Relaxed structures from a DFT study of these cases:
- the reaction EtOH → C2H5O* + H* (by C-H scission; EtOH = ethanol) on bare Mo(110)
- the reaction EtOH → OEt* + H* (by O-H scission; EtOH = ethanol) on bare Mo(110)
- ethanol adsorbed on bare Mo(110)

They can include metastable forms and reference structures, such as a clean host or a free molecule. Learned potentials proposed many of the starting structures, and made any amorphous part.

A slab (C2H6Mo64O), relaxed in r2SCAN+rVV10 with the first 32 atoms held:
73
Lattice="10.8912 0 0 -3.6304 10.2683 0 0 0 25" pbc="T T F"
Mo 0.908 1.284 6
Mo 3.63 1.284 6
Mo 6.353 1.284 6
Mo 9.076 1.284 6
Mo 0 3.851 6
Mo 2.723 3.851 6
Mo 5.446 3.851 6
Mo 8.168 3.851 6
Mo -0.908 6.418 6
Mo 1.815 6.418 6
Mo 4.538 6.418 6
Mo 7.261 6.418 6
Mo -1.815 8.985 6
Mo 0.908 8.985 6
Mo 3.63 8.985 6
Mo 6.353 8.985 6
Mo 0 0 8.223
Mo 2.723 0 8.223
Mo 5.446 0 8.223
Mo 8.168 0 8.223
Mo -0.908 2.567 8.223
Mo 1.815 2.567 8.223
Mo 4.538 2.567 8.223
Mo 7.261 2.567 8.223
Mo -1.815 5.134 8.223
Mo 0.908 5.134 8.223
Mo 3.63 5.134 8.223
Mo 6.353 5.134 8.223
Mo -2.723 7.701 8.223
Mo 0 7.701 8.223
Mo 2.723 7.701 8.223
Mo 5.446 7.701 8.223
Mo -0.912 6.421 10.441
Mo 7.267 6.413 10.441
Mo 0.909 1.285 10.456
Mo 3.631 1.284 10.456
Mo 6.351 1.284 10.454
Mo 9.073 1.28 10.456
Mo -0.003 3.847 10.451
Mo 2.726 3.845 10.458
Mo 8.167 3.848 10.451
Mo 5.436 3.854 10.455
Mo 1.823 6.42 10.46
Mo 4.53 6.416 10.46
Mo -1.814 8.987 10.453
Mo 0.916 8.98 10.454
Mo 3.627 8.992 10.451
Mo 6.355 8.985 10.454
Mo 0.86 5.103 12.536
Mo 5.482 7.726 12.54
Mo 0.002 0.012 12.592
Mo 8.168 0.009 12.592
Mo 1.815 2.565 12.599
Mo 4.527 2.587 12.592
Mo 7.255 2.568 12.587
Mo 9.983 2.555 12.59
Mo 3.675 5.138 12.644
Mo 6.363 5.141 12.584
Mo 9.058 5.138 12.593
Mo -2.705 7.694 12.589
Mo -0.01 7.686 12.59
Mo 2.688 7.699 12.636
Mo 1.825 10.248 12.587
Mo -0.903 10.266 12.587
O 3.114 6.426 14.58
H 2.214 6.212 14.886
H 4.944 6.982 15.275
C 3.974 6.766 15.729
H 3.322 8.807 15.821
H 4.064 5.863 16.335
C 3.408 7.939 16.479
H 2.423 7.713 16.894
H 4.073 8.195 17.306

A slab (C2H6Mo64O), relaxed in r2SCAN+rVV10 with the first 32 atoms held:
73
Lattice="10.8912 0 0 -3.6304 10.2683 0 0 0 25" pbc="T T F"
Mo 0.908 1.284 6
Mo 3.63 1.284 6
Mo 6.353 1.284 6
Mo 9.076 1.284 6
Mo 0 3.851 6
Mo 2.723 3.851 6
Mo 5.446 3.851 6
Mo 8.168 3.851 6
Mo -0.908 6.418 6
Mo 1.815 6.418 6
Mo 4.538 6.418 6
Mo 7.261 6.418 6
Mo -1.815 8.985 6
Mo 0.908 8.985 6
Mo 3.63 8.985 6
Mo 6.353 8.985 6
Mo 0 0 8.223
Mo 2.723 0 8.223
Mo 5.446 0 8.223
Mo 8.168 0 8.223
Mo -0.908 2.567 8.223
Mo 1.815 2.567 8.223
Mo 4.538 2.567 8.223
Mo 7.261 2.567 8.223
Mo -1.815 5.134 8.223
Mo 0.908 5.134 8.223
Mo 3.63 5.134 8.223
Mo 6.353 5.134 8.223
Mo -2.723 7.701 8.223
Mo 0 7.701 8.223
Mo 2.723 7.701 8.223
Mo 5.446 7.701 8.223
Mo 3.636 8.981 10.441
Mo 6.348 8.988 10.443
Mo 0.916 1.279 10.455
Mo 3.627 1.291 10.451
Mo 6.355 1.284 10.454
Mo 9.077 1.285 10.452
Mo 5.443 3.847 10.456
Mo 0 3.851 10.456
Mo 2.72 3.85 10.455
Mo 8.17 3.852 10.457
Mo -0.904 6.412 10.458
Mo 1.806 6.421 10.455
Mo 4.537 6.415 10.452
Mo 7.258 6.415 10.451
Mo -1.807 8.987 10.46
Mo 0.9 8.982 10.46
Mo 5.482 0.024 12.54
Mo 8.122 7.669 12.537
Mo 1.825 2.548 12.588
Mo -0.904 2.565 12.587
Mo 4.537 2.575 12.591
Mo 7.263 2.579 12.593
Mo 3.624 5.135 12.589
Mo 6.353 5.121 12.59
Mo 9.075 5.131 12.6
Mo 0.899 5.154 12.591
Mo 0.043 7.706 12.644
Mo 2.735 7.707 12.584
Mo 5.428 7.705 12.594
Mo -0.94 10.265 12.635
Mo 4.558 10.262 12.588
Mo 7.25 10.255 12.591
O -0.511 8.991 14.579
H -1.412 8.785 14.887
H 1.332 9.503 15.271
C 0.354 9.326 15.726
H 3.406 1.121 15.781
H 0.414 8.43 16.346
C 3.455 0.262 16.453
H 2.461 0.078 16.866
H 4.125 0.507 17.279

A slab (C2H6Mo64O), relaxed in r2SCAN+rVV10 with the first 32 atoms held:
73
Lattice="10.8912 0 0 -3.6304 10.2683 0 0 0 25" pbc="T T F"
Mo 0.908 1.284 6
Mo 3.63 1.284 6
Mo 6.353 1.284 6
Mo 9.076 1.284 6
Mo 0 3.851 6
Mo 2.723 3.851 6
Mo 5.446 3.851 6
Mo 8.168 3.851 6
Mo -0.908 6.418 6
Mo 1.815 6.418 6
Mo 4.538 6.418 6
Mo 7.261 6.418 6
Mo -1.815 8.985 6
Mo 0.908 8.985 6
Mo 3.63 8.985 6
Mo 6.353 8.985 6
Mo 0 0 8.223
Mo 2.723 0 8.223
Mo 5.446 0 8.223
Mo 8.168 0 8.223
Mo -0.908 2.567 8.223
Mo 1.815 2.567 8.223
Mo 4.538 2.567 8.223
Mo 7.261 2.567 8.223
Mo -1.815 5.134 8.223
Mo 0.908 5.134 8.223
Mo 3.63 5.134 8.223
Mo 6.353 5.134 8.223
Mo -2.723 7.701 8.223
Mo 0 7.701 8.223
Mo 2.723 7.701 8.223
Mo 5.446 7.701 8.223
Mo -0.911 6.419 10.443
Mo 7.265 6.415 10.44
Mo -1.815 8.987 10.449
Mo 6.357 8.99 10.449
Mo 0.912 1.286 10.455
Mo 3.635 1.282 10.451
Mo 6.354 1.283 10.457
Mo 9.076 1.285 10.459
Mo 2.725 3.847 10.454
Mo -0.002 3.85 10.456
Mo 5.437 3.855 10.454
Mo 8.166 3.85 10.452
Mo 1.82 6.417 10.465
Mo 4.53 6.415 10.461
Mo 0.917 8.982 10.454
Mo 3.627 8.989 10.458
Mo 5.498 7.735 12.534
Mo -0.002 0.01 12.589
Mo 8.169 -0.001 12.603
Mo 1.822 2.548 12.578
Mo 9.976 2.55 12.588
Mo 4.528 2.583 12.59
Mo 7.256 2.569 12.587
Mo 0.878 5.119 12.569
Mo 3.672 5.132 12.631
Mo 6.364 5.15 12.596
Mo 9.05 5.141 12.581
Mo -2.704 7.699 12.595
Mo -0.012 7.709 12.577
Mo 2.679 7.698 12.642
Mo 1.827 10.249 12.593
Mo -0.901 10.265 12.589
O 3.276 6.464 14.596
H 4.205 6.704 14.78
H 0.672 5.659 14.975
H 1.825 4.342 15.383
C 1.431 5.31 15.697
C 2.527 6.32 15.862
H 2.145 7.311 16.11
H 0.904 5.177 16.645
H 3.252 6.003 16.613

A slab (C2H6Mo64O), relaxed in r2SCAN+rVV10 with the first 32 atoms held:
73
Lattice="10.8912 0 0 -3.6304 10.2683 0 0 0 25" pbc="T T F"
Mo 0.908 1.284 6
Mo 3.63 1.284 6
Mo 6.353 1.284 6
Mo 9.076 1.284 6
Mo 0 3.851 6
Mo 2.723 3.851 6
Mo 5.446 3.851 6
Mo 8.168 3.851 6
Mo -0.908 6.418 6
Mo 1.815 6.418 6
Mo 4.538 6.418 6
Mo 7.261 6.418 6
Mo -1.815 8.985 6
Mo 0.908 8.985 6
Mo 3.63 8.985 6
Mo 6.353 8.985 6
Mo 0 0 8.223
Mo 2.723 0 8.223
Mo 5.446 0 8.223
Mo 8.168 0 8.223
Mo -0.908 2.567 8.223
Mo 1.815 2.567 8.223
Mo 4.538 2.567 8.223
Mo 7.261 2.567 8.223
Mo -1.815 5.134 8.223
Mo 0.908 5.134 8.223
Mo 3.63 5.134 8.223
Mo 6.353 5.134 8.223
Mo -2.723 7.701 8.223
Mo 0 7.701 8.223
Mo 2.723 7.701 8.223
Mo 5.446 7.701 8.223
Mo 3.629 1.285 10.449
Mo 9.076 1.282 10.449
Mo 5.444 3.85 10.449
Mo -1.813 8.982 10.45
Mo 0.91 1.282 10.453
Mo 6.368 1.273 10.459
Mo -0.002 3.847 10.455
Mo 2.722 3.851 10.455
Mo 8.167 3.852 10.454
Mo -0.908 6.415 10.456
Mo 1.817 6.419 10.455
Mo 4.538 6.418 10.456
Mo 7.261 6.418 10.45
Mo 0.906 8.985 10.454
Mo 3.632 8.987 10.453
Mo 6.34 8.994 10.459
Mo 0.011 0.008 12.565
Mo 2.724 0 12.587
Mo -0.891 2.585 12.576
Mo 1.82 2.569 12.592
Mo 4.536 2.566 12.585
Mo 7.261 2.576 12.569
Mo -1.816 5.139 12.591
Mo 0.91 5.136 12.594
Mo 3.629 5.129 12.594
Mo 6.352 5.136 12.585
Mo -2.722 7.703 12.587
Mo -0.004 7.698 12.594
Mo 2.707 7.684 12.581
Mo 5.443 7.688 12.571
Mo 1.799 10.257 12.564
Mo 8.174 0.004 12.7
O 4.526 10.176 14.927
H 3.766 9.661 15.231
H 7.3 2.479 15.377
H 9.488 1.303 15.528
C 8.59 0.846 15.948
C 7.53 1.87 16.259
H 6.604 1.4 16.598
H 8.872 0.263 16.828
H 7.884 2.541 17.044

A slab (C2H6Mo64O), relaxed in r2SCAN+rVV10 with the first 32 atoms held:
73
Lattice="10.8912 0 0 -3.6304 10.2683 0 0 0 25" pbc="T T F"
Mo 0.908 1.284 6
Mo 3.63 1.284 6
Mo 6.353 1.284 6
Mo 9.076 1.284 6
Mo 0 3.851 6
Mo 2.723 3.851 6
Mo 5.446 3.851 6
Mo 8.168 3.851 6
Mo -0.908 6.418 6
Mo 1.815 6.418 6
Mo 4.538 6.418 6
Mo 7.261 6.418 6
Mo -1.815 8.985 6
Mo 0.908 8.985 6
Mo 3.63 8.985 6
Mo 6.353 8.985 6
Mo 0 0 8.223
Mo 2.723 0 8.223
Mo 5.446 0 8.223
Mo 8.168 0 8.223
Mo -0.908 2.567 8.223
Mo 1.815 2.567 8.223
Mo 4.538 2.567 8.223
Mo 7.261 2.567 8.223
Mo -1.815 5.134 8.223
Mo 0.908 5.134 8.223
Mo 3.63 5.134 8.223
Mo 6.353 5.134 8.223
Mo -2.723 7.701 8.223
Mo 0 7.701 8.223
Mo 2.723 7.701 8.223
Mo 5.446 7.701 8.223
Mo 8.167 3.851 10.45
Mo -0.906 6.418 10.449
Mo 0.909 8.983 10.45
Mo 0.907 1.283 10.45
Mo 3.633 1.284 10.453
Mo 6.354 1.284 10.451
Mo 9.089 1.274 10.46
Mo 2.72 3.847 10.457
Mo -0.002 3.851 10.454
Mo 5.445 3.85 10.454
Mo 1.816 6.417 10.456
Mo 4.539 6.418 10.455
Mo 7.261 6.415 10.454
Mo -1.829 8.995 10.457
Mo 3.63 8.986 10.457
Mo 6.353 8.988 10.454
Mo 2.734 0.002 12.563
Mo -0.906 2.577 12.57
Mo 1.827 2.581 12.579
Mo 4.543 2.567 12.59
Mo 7.261 2.567 12.585
Mo -1.816 5.135 12.588
Mo 0.905 5.142 12.588
Mo 3.632 5.135 12.593
Mo 6.352 5.13 12.594
Mo -0.002 7.701 12.589
Mo 2.718 7.698 12.592
Mo 5.436 7.681 12.583
Mo 8.165 7.68 12.561
Mo 1.815 10.267 12.587
Mo 4.525 10.258 12.577
Mo -0.001 0.011 12.697
O 7.263 10.142 14.949
H 6.977 9.227 15.089
H 1.079 2.281 15.299
H -1.589 10.22 15.361
C 1.095 0.205 15.857
C 1.018 1.665 16.204
H 0.082 1.902 16.71
H -2.643 9.842 16.741
H 1.855 1.936 16.849

A slab (C2H6Mo64O), relaxed in r2SCAN+rVV10 with the first 32 atoms held:
73
Lattice="10.8912 0 0 -3.6304 10.2683 0 0 0 25" pbc="T T F"
Mo 0.908 1.284 6
Mo 3.63 1.284 6
Mo 6.353 1.284 6
Mo 9.076 1.284 6
Mo 0 3.851 6
Mo 2.723 3.851 6
Mo 5.446 3.851 6
Mo 8.168 3.851 6
Mo -0.908 6.418 6
Mo 1.815 6.418 6
Mo 4.538 6.418 6
Mo 7.261 6.418 6
Mo -1.815 8.985 6
Mo 0.908 8.985 6
Mo 3.63 8.985 6
Mo 6.353 8.985 6
Mo 0 0 8.223
Mo 2.723 0 8.223
Mo 5.446 0 8.223
Mo 8.168 0 8.223
Mo -0.908 2.567 8.223
Mo 1.815 2.567 8.223
Mo 4.538 2.567 8.223
Mo 7.261 2.567 8.223
Mo -1.815 5.134 8.223
Mo 0.908 5.134 8.223
Mo 3.63 5.134 8.223
Mo 6.353 5.134 8.223
Mo -2.723 7.701 8.223
Mo 0 7.701 8.223
Mo 2.723 7.701 8.223
Mo 5.446 7.701 8.223
Mo 6.356 1.282 10.449
Mo 8.169 3.849 10.449
Mo -0.91 6.42 10.45
Mo 0.906 8.985 10.449
Mo 0.911 1.288 10.456
Mo 3.631 1.282 10.454
Mo 9.078 1.283 10.456
Mo -0.002 3.851 10.454
Mo 2.723 3.852 10.455
Mo 5.434 3.859 10.46
Mo 1.827 6.409 10.46
Mo 4.536 6.416 10.455
Mo 7.262 6.417 10.456
Mo -1.817 8.986 10.455
Mo 3.629 8.985 10.456
Mo 6.352 8.983 10.454
Mo 5.445 0.002 12.587
Mo 8.171 0.002 12.592
Mo 1.801 2.549 12.578
Mo 4.546 2.548 12.566
Mo 7.26 2.569 12.587
Mo 9.979 2.564 12.588
Mo -1.813 5.134 12.588
Mo 0.887 5.134 12.567
Mo 6.37 5.143 12.568
Mo -2.722 7.704 12.592
Mo 0.002 7.702 12.587
Mo 2.725 7.719 12.568
Mo 5.459 7.72 12.579
Mo -0.909 10.263 12.588
Mo 7.259 10.265 12.593
Mo 3.625 5.127 12.693
H 4.294 4.463 14.645
H 2.797 5.547 14.668
C 3.608 5.08 15.314
H 4.738 6.642 15.331
H 2.382 3.379 15.769
O 4.329 6.059 15.99
C 2.95 4.146 16.298
H 3.709 3.664 16.916
H 2.274 4.705 16.946

A slab (C2H6Mo64O), relaxed in r2SCAN+rVV10 with the first 32 atoms held:
73
Lattice="10.8912 0 0 -3.6304 10.2683 0 0 0 25" pbc="T T F"
Mo 0.908 1.284 6
Mo 3.63 1.284 6
Mo 6.353 1.284 6
Mo 9.076 1.284 6
Mo 0 3.851 6
Mo 2.723 3.851 6
Mo 5.446 3.851 6
Mo 8.168 3.851 6
Mo -0.908 6.418 6
Mo 1.815 6.418 6
Mo 4.538 6.418 6
Mo 7.261 6.418 6
Mo -1.815 8.985 6
Mo 0.908 8.985 6
Mo 3.63 8.985 6
Mo 6.353 8.985 6
Mo 0 0 8.223
Mo 2.723 0 8.223
Mo 5.446 0 8.223
Mo 8.168 0 8.223
Mo -0.908 2.567 8.223
Mo 1.815 2.567 8.223
Mo 4.538 2.567 8.223
Mo 7.261 2.567 8.223
Mo -1.815 5.134 8.223
Mo 0.908 5.134 8.223
Mo 3.63 5.134 8.223
Mo 6.353 5.134 8.223
Mo -2.723 7.701 8.223
Mo 0 7.701 8.223
Mo 2.723 7.701 8.223
Mo 5.446 7.701 8.223
Mo 3.631 1.266 10.434
Mo 9.074 1.29 10.443
Mo 1.804 6.419 10.436
Mo 7.28 6.42 10.431
Mo 0.908 1.283 10.453
Mo 6.347 1.283 10.456
Mo 2.73 3.848 10.466
Mo 0.002 3.853 10.451
Mo 5.446 3.853 10.468
Mo 8.169 3.856 10.456
Mo -0.907 6.419 10.45
Mo 4.547 6.412 10.468
Mo -1.815 8.984 10.453
Mo 0.905 8.982 10.454
Mo 3.628 8.983 10.451
Mo 6.356 8.979 10.458
Mo 2.724 0.012 12.593
Mo 8.153 0.005 12.611
Mo 5.405 0.06 12.588
Mo 7.341 2.494 12.593
Mo -0.907 2.563 12.59
Mo 1.806 2.566 12.575
Mo 4.564 2.557 12.639
Mo 0.925 5.131 12.585
Mo 6.375 5.112 12.636
Mo 9.04 5.129 12.589
Mo 3.563 5.181 12.612
Mo 0.013 7.705 12.581
Mo 2.728 7.695 12.608
Mo 5.48 7.692 12.588
Mo 8.166 7.688 12.587
Mo -3.606 10.252 12.581
H 4.171 8.612 13.692
O 4.884 4.242 14.002
C 4.855 4.191 15.456
H 3.896 3.745 15.731
H 5.974 6.01 15.73
H 4.213 6.228 15.733
H 5.662 3.517 15.757
C 5.025 5.567 16.044
H 5.021 5.499 17.134

A slab (C2H6Mo64O), relaxed in r2SCAN+rVV10 with the first 32 atoms held:
73
Lattice="10.8912 0 0 -3.6304 10.2683 0 0 0 25" pbc="T T F"
Mo 0.908 1.284 6
Mo 3.63 1.284 6
Mo 6.353 1.284 6
Mo 9.076 1.284 6
Mo 0 3.851 6
Mo 2.723 3.851 6
Mo 5.446 3.851 6
Mo 8.168 3.851 6
Mo -0.908 6.418 6
Mo 1.815 6.418 6
Mo 4.538 6.418 6
Mo 7.261 6.418 6
Mo -1.815 8.985 6
Mo 0.908 8.985 6
Mo 3.63 8.985 6
Mo 6.353 8.985 6
Mo 0 0 8.223
Mo 2.723 0 8.223
Mo 5.446 0 8.223
Mo 8.168 0 8.223
Mo -0.908 2.567 8.223
Mo 1.815 2.567 8.223
Mo 4.538 2.567 8.223
Mo 7.261 2.567 8.223
Mo -1.815 5.134 8.223
Mo 0.908 5.134 8.223
Mo 3.63 5.134 8.223
Mo 6.353 5.134 8.223
Mo -2.723 7.701 8.223
Mo 0 7.701 8.223
Mo 2.723 7.701 8.223
Mo 5.446 7.701 8.223
Mo 2.719 3.844 10.449
Mo -0.004 3.853 10.45
Mo 8.179 3.852 10.448
Mo 4.536 6.417 10.443
Mo 0.909 8.972 10.446
Mo 3.626 8.988 10.446
Mo 6.357 8.984 10.446
Mo 0.907 1.287 10.451
Mo 3.637 1.274 10.464
Mo 6.345 1.287 10.471
Mo 9.075 1.292 10.454
Mo 5.454 3.852 10.453
Mo -0.909 6.417 10.458
Mo 1.811 6.42 10.453
Mo 7.261 6.422 10.457
Mo -1.813 8.979 10.45
Mo 10.885 0.005 12.584
Mo 7.234 2.532 12.64
Mo 1.807 2.576 12.596
Mo 9.976 2.567 12.588
Mo 0.915 5.133 12.584
Mo 3.636 5.136 12.575
Mo 9.075 5.126 12.592
Mo 6.351 5.163 12.563
Mo -2.705 7.709 12.585
Mo -0.009 7.696 12.595
Mo 2.724 7.706 12.583
Mo 5.442 7.701 12.588
Mo 4.588 10.246 12.574
Mo -0.9 10.256 12.583
Mo 4.583 2.625 12.676
Mo 1.88 10.214 12.651
H 3.084 1.644 13.693
C 5.737 2.109 14.544
H 6.867 2.203 14.645
O 5.579 0.635 14.774
H 4.722 0.495 15.203
H 5.474 3.899 15.699
H 4.108 2.795 15.811
C 5.198 2.846 15.761
H 5.617 2.429 16.684

A slab (C2H6Mo64O), relaxed in r2SCAN+rVV10 with the first 32 atoms held:
73
Lattice="10.8912 0 0 -3.6304 10.2683 0 0 0 25" pbc="T T F"
Mo 0.908 1.284 6
Mo 3.63 1.284 6
Mo 6.353 1.284 6
Mo 9.076 1.284 6
Mo 0 3.851 6
Mo 2.723 3.851 6
Mo 5.446 3.851 6
Mo 8.168 3.851 6
Mo -0.908 6.418 6
Mo 1.815 6.418 6
Mo 4.538 6.418 6
Mo 7.261 6.418 6
Mo -1.815 8.985 6
Mo 0.908 8.985 6
Mo 3.63 8.985 6
Mo 6.353 8.985 6
Mo 0 0 8.223
Mo 2.723 0 8.223
Mo 5.446 0 8.223
Mo 8.168 0 8.223
Mo -0.908 2.567 8.223
Mo 1.815 2.567 8.223
Mo 4.538 2.567 8.223
Mo 7.261 2.567 8.223
Mo -1.815 5.134 8.223
Mo 0.908 5.134 8.223
Mo 3.63 5.134 8.223
Mo 6.353 5.134 8.223
Mo -2.723 7.701 8.223
Mo 0 7.701 8.223
Mo 2.723 7.701 8.223
Mo 5.446 7.701 8.223
Mo 6.36 1.28 10.442
Mo 3.625 8.988 10.442
Mo 0.909 1.288 10.456
Mo 3.631 1.281 10.454
Mo 9.078 1.284 10.451
Mo -0.001 3.853 10.454
Mo 2.715 3.85 10.451
Mo 5.445 3.858 10.46
Mo 8.162 3.858 10.454
Mo -0.908 6.417 10.456
Mo 1.822 6.411 10.455
Mo 4.539 6.41 10.46
Mo 7.267 6.416 10.458
Mo -1.816 8.983 10.457
Mo 0.906 8.984 10.453
Mo 6.355 8.988 10.45
Mo 4.527 2.523 12.541
Mo 5.459 7.756 12.535
Mo 0.012 0.005 12.59
Mo 8.159 0.015 12.593
Mo 1.807 2.565 12.59
Mo 7.257 2.555 12.585
Mo 9.98 2.571 12.587
Mo 0.93 5.131 12.587
Mo 6.365 5.091 12.643
Mo 9.054 5.138 12.592
Mo 3.622 5.167 12.636
Mo -2.721 7.704 12.6
Mo 0.004 7.697 12.587
Mo 2.732 7.717 12.591
Mo -0.919 10.262 12.592
Mo 1.826 10.252 12.589
O 4.965 5.193 14.581
H 4.861 6.112 14.885
H 5.086 3.286 15.281
C 4.937 4.271 15.731
H 2.798 4.153 15.797
H 5.807 4.509 16.347
C 3.63 4.383 16.466
H 3.485 5.384 16.878
H 3.618 3.67 17.293
